Relaxed crystal structures

U2Au3Ga (C2/c), relaxed in r2SCAN:
{"group": "C2/c", "cell": {"a": 7.862, "b": 8.31, "c": 7.948, "beta": 106.27}, "sites": [["U", "8f", 0.1224, 0.2431, 0.126], ["Au", "4e", 0, 0.9045, 0.25], ["Au", "8f", 0.2367, 0.4206, 0.4986], ["Ga", "4e", 0, 0.5812, 0.25]]}
